Relaxed structures: MoSe2 on PdSe2

In the stack, the two sheets are strained by up to about 3% to share a cell.

The stack (Mo22Pd12Se68), relaxed in r2SCAN+rVV10:
102
Lattice="11.8117 0 0 -0.4632 17.2168 0 0 0 22.1695" pbc="T T F"
Se 5.114 3.501 7.036
Se 11.009 3.507 7.022
Se 2.09 5.088 7.024
Se 4.954 9.235 7.032
Se 10.856 9.236 7.031
Se 1.941 10.829 7.041
Se 7.85 10.818 7.028
Se 4.799 14.977 7.029
Se 10.692 14.985 7.005
Se 1.794 16.572 7.046
Se 7.698 16.562 7.041
Se 8.007 5.09 7.057
Pd 2.884 2.875 7.767
Pd 8.787 2.869 7.778
Pd -0.154 5.738 7.781
Pd 5.754 5.735 7.783
Pd 2.723 8.615 7.772
Pd 8.63 8.607 7.78
Pd -0.309 11.474 7.774
Pd 5.604 11.473 7.766
Pd 8.472 14.347 7.778
Pd 2.567 14.356 7.767
Pd -0.457 17.215 7.766
Pd 5.45 17.21 7.771
Se 3.657 0.648 8.481
Se 9.567 0.638 8.472
Se 0.652 2.25 8.469
Se 6.556 2.231 8.491
Se 3.483 6.383 8.461
Se 9.402 6.382 8.501
Se 0.487 7.988 8.498
Se 6.394 7.981 8.502
Se 3.349 12.136 8.453
Se 9.24 12.107 8.474
Se 0.318 13.732 8.465
Se 6.236 13.72 8.496
Se 5.318 0.436 11.831
Se 8.507 1.223 11.844
Se 3.106 2.783 11.825
Se 6.304 3.575 11.843
Se 9.503 4.339 11.829
Se 0.896 5.127 11.819
Se 7.294 6.693 11.832
Se 10.496 7.478 11.829
Se 1.894 8.26 11.837
Se 5.075 9.045 11.837
Se 8.284 9.824 11.821
Se 11.489 10.61 11.824
Se 6.073 12.168 11.83
Se 9.282 12.968 11.843
Se 3.859 14.519 11.823
Se 7.068 15.31 11.827
Se 10.268 16.083 11.829
Se 1.645 16.863 11.832
Se 11.704 1.991 11.855
Se 4.106 5.91 11.85
Se 2.866 11.377 11.857
Se 0.673 13.731 11.863
Mo 0.304 0.16 13.516
Mo 3.504 0.947 13.501
Mo 6.702 1.735 13.514
Mo 9.9 2.515 13.519
Mo 1.296 3.295 13.504
Mo 4.496 4.077 13.516
Mo 7.699 4.863 13.512
Mo 10.897 5.641 13.499
Mo 2.285 6.424 13.507
Mo 5.49 7.213 13.513
Mo 8.686 7.993 13.502
Mo 0.076 8.775 13.502
Mo 3.276 9.552 13.525
Mo 6.476 10.337 13.506
Mo 9.677 11.121 13.501
Mo 1.062 11.897 13.525
Mo 4.264 12.687 13.506
Mo 7.464 13.473 13.503
Mo 10.669 14.257 13.518
Mo 2.06 15.036 13.515
Mo 5.255 15.816 13.501
Mo 8.456 16.601 13.508
Se 5.312 0.43 15.177
Se 8.511 1.214 15.187
Se 11.717 2 15.186
Se 3.102 2.777 15.18
Se 6.306 3.567 15.189
Se 9.509 4.353 15.185
Se 0.892 5.127 15.175
Se 4.094 5.913 15.184
Se 7.3 6.698 15.183
Se 10.496 7.475 15.172
Se 1.878 8.253 15.185
Se 5.091 9.042 15.19
Se 8.287 9.825 15.176
Se 11.476 10.6 15.184
Se 2.877 11.391 15.193
Se 6.075 12.173 15.177
Se 9.271 12.954 15.179
Se 0.667 13.739 15.193
Se 3.87 14.52 15.18
Se 7.062 15.304 15.177
Se 10.261 16.087 15.189
Se 1.656 16.87 15.184
